Relaxed structures: P42/mnm SnO2(100) on P42/m PdS(101)

4 cells of SnO2(100) on 1 of PdS(101), with [001] along [010]; the film is strained by +0.6% and −2.8% in the plane and +1.5% along its normal. The learned potential PET-MAD placed the film on the substrate, for up to three pairs of terminations. DFT then relaxed up to 6 Å on each side of the interface, with the rest of the substrate held and the rest of the film rigid, and the same atoms of each slab alone.

The strained slab of P42/mnm SnO2(100) alone (64 O and 32 Sn atoms), relaxed in r2SCAN+rVV10:
96
Lattice="6.4478 0 0 0 9.2379 0 0 0 32" pbc="T T F"
O 3.071 2.386 6.519
O 6.295 2.386 6.519
O 3.071 7.006 6.519
O 6.295 7.006 6.519
Sn 1.459 3.003 7.54
Sn 4.683 3.003 7.54
Sn 1.459 7.622 7.54
Sn 4.683 7.622 7.54
O 3.071 4.102 8.399
O 6.295 4.102 8.399
O 3.071 8.721 8.4
O 6.295 8.721 8.4
O 1.459 1.725 9.1
O 4.683 1.725 9.1
O 1.459 6.344 9.099
O 4.683 6.344 9.099
Sn 3.071 0.761 9.978
Sn 6.295 0.761 9.978
Sn 3.071 5.38 9.978
Sn 6.295 5.38 9.978
O 1.459 4.46 10.893
O 4.683 4.46 10.893
O 1.459 9.078 10.893
O 4.683 9.078 10.893
O 3.071 2.155 11.464
O 6.295 2.155 11.464
O 3.071 6.774 11.464
O 6.295 6.774 11.464
Sn 1.459 3.062 12.384
Sn 4.683 3.062 12.384
Sn 1.459 7.681 12.384
Sn 4.683 7.681 12.384
O 3.071 3.926 13.347
O 6.295 3.926 13.347
O 3.071 8.545 13.347
O 6.295 8.545 13.347
O 1.46 1.615 13.831
O 4.683 1.615 13.831
O 1.46 6.234 13.831
O 4.683 6.234 13.831
Sn 3.071 0.753 14.795
Sn 6.295 0.753 14.795
Sn 3.071 5.372 14.795
Sn 6.295 5.372 14.795
O 1.46 4.505 15.755
O 4.684 4.505 15.755
O 1.46 9.124 15.755
O 4.684 9.124 15.755
O 3.071 2.197 16.244
O 6.295 2.197 16.244
O 3.071 6.816 16.244
O 6.295 6.816 16.244
Sn 1.459 3.062 17.207
Sn 4.683 3.062 17.207
Sn 1.459 7.681 17.207
Sn 4.683 7.681 17.207
O 3.071 3.926 18.169
O 6.295 3.926 18.169
O 3.071 8.545 18.169
O 6.295 8.545 18.169
O 1.46 1.615 18.654
O 4.683 1.615 18.654
O 1.46 6.234 18.654
O 4.683 6.234 18.654
Sn 3.071 0.753 19.617
Sn 6.295 0.753 19.617
Sn 3.071 5.372 19.617
Sn 6.295 5.372 19.617
O 1.46 4.465 20.535
O 4.684 4.465 20.535
O 1.46 9.084 20.535
O 4.684 9.084 20.535
O 3.071 2.152 21.111
O 6.295 2.152 21.111
O 3.071 6.771 21.111
O 6.295 6.771 21.111
Sn 1.459 3.072 22.026
Sn 4.683 3.072 22.026
Sn 1.459 7.691 22.026
Sn 4.683 7.691 22.026
O 3.07 4.032 22.904
O 6.294 4.032 22.904
O 3.07 8.651 22.904
O 6.294 8.651 22.904
O 1.46 1.791 23.604
O 4.683 1.791 23.604
O 1.46 6.409 23.604
O 4.683 6.409 23.604
Sn 3.07 0.697 24.466
Sn 6.294 0.697 24.466
Sn 3.07 5.316 24.466
Sn 6.294 5.316 24.466
O 1.459 0.091 25.492
O 4.683 0.091 25.492
O 1.459 4.71 25.492
O 4.683 4.71 25.492

The interface (64 O, 40 Pd, 40 S and 32 Sn atoms), relaxed in r2SCAN+rVV10:
176
Lattice="6.4478 0 0 0 9.2379 0 0 0 57.6" pbc="T T F"
S 4.444 3.165 7.122
S 1.29 2.701 7.314
Pd 2.683 4.345 8.058
Pd 3.212 1.662 8.443
Pd 6.192 4.043 8.44
S 5.13 0.499 9.11
S 4.391 5.277 9.302
Pd 4.626 7.566 9.555
S 1.228 5.336 9.835
Pd 1.608 7.619 9.804
S 1.868 0.654 9.972
Pd 6.355 1.709 10.687
Pd 2.976 4.091 10.851
S 4.401 2.461 11.729
S 5.215 7.052 11.732
Pd 3.186 0.486 11.898
Pd 6.428 5.062 11.856
S 1.209 3.124 12.067
S 1.985 7.767 12.097
Pd 3.426 6.184 13.004
Pd 0 8.527 13.039
S 4.464 0.26 13.835
S 5.201 4.874 13.83
Pd 4.787 2.583 14.049
Pd 1.661 2.865 14.338
S 1.247 0.575 14.556
S 1.984 5.189 14.552
Pd 0 6.159 15.348
Pd 3.022 8.502 15.383
S 5.201 2.306 16.333
S 4.464 6.93 16.338
Pd 0 0.355 16.502
Pd 3.224 4.974 16.502
S 1.984 3.019 16.666
S 1.247 7.643 16.671
Pd 3.426 1.447 17.622
Pd 0 3.79 17.656
S 5.201 0.136 18.448
S 4.464 4.76 18.453
Pd 4.787 7.084 18.666
Pd 1.661 7.366 18.955
S 1.984 0.452 19.169
S 1.247 5.075 19.174
Pd 0 1.421 19.965
Pd 3.022 3.765 20
S 4.464 2.192 20.955
S 5.201 6.807 20.95
Pd 3.224 0.237 21.12
Pd 0 4.856 21.12
S 1.247 2.905 21.289
S 1.984 7.52 21.284
Pd 3.426 5.947 22.239
Pd 0 8.29 22.274
S 4.464 0.022 23.07
S 5.201 4.637 23.065
Pd 4.787 2.346 23.284
Pd 1.661 2.628 23.573
S 1.247 0.338 23.791
S 1.984 4.952 23.786
Pd 0 5.922 24.583
Pd 3.022 8.265 24.617
S 4.447 6.664 25.538
S 5.149 2.083 25.563
Pd 6.41 0.14 25.722
Pd 3.215 4.72 25.748
S 1.962 2.76 25.886
S 1.22 7.446 25.883
Pd 0.001 3.571 26.814
Pd 3.372 1.192 26.885
S 5.121 9.094 27.627
S 4.512 4.55 27.779
Pd 4.697 6.869 27.82
Pd 1.638 7.116 28.096
S 1.292 4.832 28.328
S 2.035 0.063 28.448
Pd 0.023 0.965 29.125
Pd 3.01 3.449 29.196
Pd 6.071 3.803 29.609
S 4.619 2.131 30.184
S 1.322 2.45 30.417
O 2.877 5.131 31.396
O 6.071 5.189 31.393
O 6.153 9.171 31.647
O 2.904 9.167 31.675
Sn 1.304 0.806 32.529
Sn 4.52 0.805 32.496
Sn 1.27 5.587 32.551
Sn 4.468 5.606 32.573
O 2.91 1.917 33.367
O 6.118 1.909 33.363
O 6.112 6.537 33.494
O 2.87 6.551 33.498
O 1.274 4.168 33.978
O 4.5 4.175 33.987
O 4.51 8.82 34.13
O 1.279 8.832 34.154
Sn 2.89 3.228 34.922
Sn 6.112 3.226 34.92
Sn 2.893 7.896 35.01
Sn 6.116 7.886 35.009
O 1.278 2.333 35.859
O 4.503 2.335 35.863
O 1.281 6.968 35.921
O 4.501 6.964 35.916
O 2.89 4.647 36.413
O 6.115 4.648 36.412
O 2.893 0.041 36.478
O 6.114 0.037 36.479
Sn 1.279 0.936 37.371
Sn 4.503 0.936 37.371
Sn 1.279 5.555 37.371
Sn 4.503 5.555 37.371
O 2.89 1.801 38.334
O 6.114 1.801 38.334
O 2.89 6.42 38.334
O 6.114 6.42 38.334
O 1.279 4.109 38.818
O 4.503 4.109 38.818
O 1.279 8.728 38.818
O 4.503 8.728 38.818
Sn 2.891 3.246 39.782
Sn 6.115 3.246 39.782
Sn 2.891 7.865 39.782
Sn 6.115 7.865 39.782
O 1.279 2.379 40.742
O 4.503 2.379 40.742
O 1.279 6.998 40.742
O 4.503 6.998 40.742
O 2.891 0.072 41.231
O 6.115 0.072 41.231
O 2.891 4.691 41.231
O 6.115 4.691 41.231
Sn 1.279 0.936 42.194
Sn 4.503 0.936 42.194
Sn 1.279 5.555 42.194
Sn 4.503 5.555 42.194
O 2.89 1.801 43.156
O 6.114 1.801 43.156
O 2.89 6.42 43.156
O 6.114 6.42 43.156
O 1.279 4.109 43.641
O 4.503 4.109 43.641
O 1.279 8.728 43.641
O 4.503 8.728 43.641
Sn 2.891 3.246 44.604
Sn 6.115 3.246 44.604
Sn 2.891 7.865 44.604
Sn 6.115 7.865 44.604
O 1.279 2.34 45.522
O 4.503 2.34 45.522
O 1.279 6.959 45.522
O 4.503 6.959 45.522
O 2.89 0.026 46.098
O 6.114 0.026 46.098
O 2.89 4.645 46.098
O 6.114 4.645 46.098
Sn 1.278 0.946 47.013
Sn 4.502 0.946 47.013
Sn 1.278 5.565 47.013
Sn 4.502 5.565 47.013
O 2.89 1.907 47.891
O 6.114 1.907 47.891
O 2.89 6.526 47.891
O 6.114 6.526 47.891
O 1.279 4.284 48.591
O 4.503 4.284 48.591
O 1.279 8.903 48.591
O 4.503 8.903 48.591
Sn 2.889 3.191 49.453
Sn 6.113 3.191 49.453
Sn 2.889 7.81 49.453
Sn 6.113 7.81 49.453
O 1.278 2.585 50.479
O 4.502 2.585 50.479
O 1.278 7.204 50.479
O 4.502 7.204 50.479
